Relaxed structures: I4/mmm In(110) on P4/mmm CoPt(001)

5 cells of In(110) on 8 of CoPt(001), with [1-13] along [110]; the film is strained by +2.2% and +1.2% in the plane and −2.9% along its normal. The learned potential PET-MAD placed the film on the substrate, for up to three pairs of terminations. DFT then relaxed up to 6 Å on each side of the interface, with the rest of the substrate held and the rest of the film rigid, and the same atoms of each slab alone.

The interface (Co32In25Pt32), relaxed in r2SCAN+rVV10:
89
Lattice="5.3438 5.3438 0 -5.3438 5.3438 0 0 0 38.4" pbc="T T F"
Pt -1.336 1.336 7.155
Pt 1.336 1.336 7.155
Pt -4.008 4.008 7.155
Pt -1.336 4.008 7.155
Pt 1.336 4.008 7.155
Pt 4.008 4.008 7.155
Pt -1.336 6.68 7.155
Pt 1.336 6.68 7.155
Co 0 0 9.01
Co -2.672 2.672 9.01
Co 0 2.672 9.01
Co 2.672 2.672 9.01
Co -2.672 5.344 9.01
Co 0 5.344 9.01
Co 2.672 5.344 9.01
Co 0 8.016 9.01
Pt -1.336 1.336 10.866
Pt 1.336 1.336 10.866
Pt -4.008 4.008 10.866
Pt -1.336 4.008 10.866
Pt 1.336 4.008 10.866
Pt 4.008 4.008 10.866
Pt -1.336 6.68 10.866
Pt 1.336 6.68 10.866
Co 0 0 12.722
Co -2.672 2.672 12.722
Co 0 2.672 12.722
Co 2.672 2.672 12.722
Co -2.672 5.344 12.722
Co 0 5.344 12.722
Co 2.672 5.344 12.722
Co 0 8.016 12.722
Pt -1.336 1.336 14.577
Pt 1.336 1.336 14.577
Pt -4.008 4.008 14.577
Pt -1.336 4.008 14.577
Pt 1.336 4.008 14.577
Pt 4.008 4.008 14.577
Pt -1.336 6.68 14.577
Pt 1.336 6.68 14.577
Co -0.012 2.681 16.405
Co -2.66 5.331 16.405
Co 0.01 5.354 16.418
Co 2.656 5.358 16.429
Co -2.656 8.028 16.399
Co 0.016 7.999 16.43
Co 2.661 8.003 16.418
Co -0.015 10.672 16.399
Pt -4.007 6.676 18.189
Pt -1.336 4.005 18.262
Pt 1.335 4.014 18.268
Pt -1.325 6.677 18.273
Pt 3.998 6.676 18.272
Pt -1.335 9.349 18.275
Pt 1.337 9.338 18.271
Pt 1.336 6.676 18.363
Co 0.009 2.638 20.035
Co 2.636 2.653 20.028
Co -5.306 5.356 20.032
Co -2.681 5.368 20.036
Co -2.604 2.733 20.134
Co -0.066 5.268 20.133
Co 2.75 5.261 20.143
Co -0.076 8.092 20.145
In -0.983 1.26 22.08
In 1.275 3.651 22.073
In -3.933 4.353 22.08
In -1.692 6.745 22.073
In 1.33 6.673 22.055
In 1.315 1.398 24.394
In -2.006 2.6 24.547
In 2.503 4.709 24.573
In -0.728 5.549 24.604
In 0.113 8.804 24.598
In 0.249 3.528 26.955
In -2.957 4.597 26.955
In 4.524 5.666 26.955
In 1.318 6.735 26.955
In -1.888 7.803 26.955
In 1.317 1.384 29.224
In -1.889 2.453 29.224
In 2.386 4.59 29.224
In -0.821 5.659 29.224
In 0.248 8.865 29.224
In 0.248 3.524 31.513
In -2.958 4.593 31.513
In 4.523 5.662 31.513
In 1.317 6.73 31.513
In -1.889 7.799 31.513

The strained slab of I4/mmm In(110) alone (In25), relaxed in r2SCAN+rVV10:
25
Lattice="5.3438 5.3438 0 -5.3438 5.3438 0 0 0 22.4" pbc="T T F"
In 1.273 6.732 6.446
In 0.201 3.525 6.458
In -3.005 4.603 6.457
In 4.481 5.668 6.454
In -1.934 7.802 6.456
In -1.934 2.462 8.844
In 2.347 4.603 8.841
In -0.857 5.671 8.844
In 0.21 8.874 8.842
In 1.277 1.396 8.854
In 0.224 3.547 11.206
In -2.982 4.616 11.206
In 4.499 5.685 11.206
In 1.293 6.754 11.206
In -1.913 7.822 11.206
In 1.292 1.403 13.474
In -1.914 2.472 13.474
In 2.361 4.609 13.474
In -0.846 5.678 13.474
In 0.223 8.884 13.474
In 0.223 3.543 15.764
In -2.983 4.612 15.764
In 4.498 5.681 15.764
In 1.292 6.749 15.764
In -1.914 7.818 15.764

The interface (Co32In25Pt32), relaxed in r2SCAN+rVV10:
89
Lattice="5.3438 5.3438 0 -5.3438 5.3438 0 0 0 38.4" pbc="T T F"
Co 0 0 7.06
Co -2.672 2.672 7.06
Co 0 2.672 7.06
Co 2.672 2.672 7.06
Co -2.672 5.344 7.06
Co 0 5.344 7.06
Co 2.672 5.344 7.06
Co 0 8.016 7.06
Pt -1.336 1.336 8.916
Pt 1.336 1.336 8.916
Pt -4.008 4.008 8.916
Pt -1.336 4.008 8.916
Pt 1.336 4.008 8.916
Pt 4.008 4.008 8.916
Pt -1.336 6.68 8.916
Pt 1.336 6.68 8.916
Co 0 0 10.771
Co -2.672 2.672 10.771
Co 0 2.672 10.771
Co 2.672 2.672 10.771
Co -2.672 5.344 10.771
Co 0 5.344 10.771
Co 2.672 5.344 10.771
Co 0 8.016 10.771
Pt -1.336 1.336 12.627
Pt 1.336 1.336 12.627
Pt -4.008 4.008 12.627
Pt -1.336 4.008 12.627
Pt 1.336 4.008 12.627
Pt 4.008 4.008 12.627
Pt -1.336 6.68 12.627
Pt 1.336 6.68 12.627
Co 0 0 14.482
Co -2.672 2.672 14.482
Co 0 2.672 14.482
Co 2.672 2.672 14.482
Co -2.672 5.344 14.482
Co 0 5.344 14.482
Co 2.672 5.344 14.482
Co 0 8.016 14.482
Pt -1.337 4.01 16.327
Pt 1.339 4.009 16.327
Pt -4.006 6.678 16.326
Pt -1.334 6.683 16.324
Pt 1.333 6.681 16.324
Pt 4.006 6.679 16.326
Pt 1.335 9.349 16.324
Pt -1.333 9.35 16.324
Co -0.002 2.668 18.161
Co -2.672 5.345 18.189
Co 2.677 5.345 18.189
Co -0.001 5.386 18.176
Co -2.629 8.015 18.177
Co 0 8.017 18.235
Co 2.632 8.013 18.178
Co 0.001 10.647 18.178
Pt -1.343 4.004 19.913
Pt 1.334 4.015 19.909
Pt -4 6.683 19.919
Pt 4.013 6.672 19.923
Pt -3.996 4.021 20.065
Pt 3.995 4.019 20.066
Pt -1.346 6.664 20.063
Pt 1.352 6.669 20.063
In 2.325 2.732 22.046
In -0.041 4.995 22.042
In 0.064 0.342 22.059
In -2.33 2.626 22.053
In -0.01 8.008 22.152
In -0.108 2.741 24.424
In -3.402 3.936 24.551
In 4.023 4.843 24.576
In 1.041 6.03 24.619
In -2.204 6.92 24.645
In 2.029 3.819 27
In -1.177 4.888 27
In -4.384 5.957 27
In 3.098 7.025 27
In -0.109 8.094 27
In -0.11 2.743 29.269
In -3.316 3.812 29.269
In 4.165 4.881 29.269
In 0.959 5.95 29.269
In -2.247 7.018 29.269
In 2.028 3.815 31.558
In -1.179 4.884 31.558
In -4.385 5.952 31.558
In 3.096 7.021 31.558
In -0.11 8.09 31.558
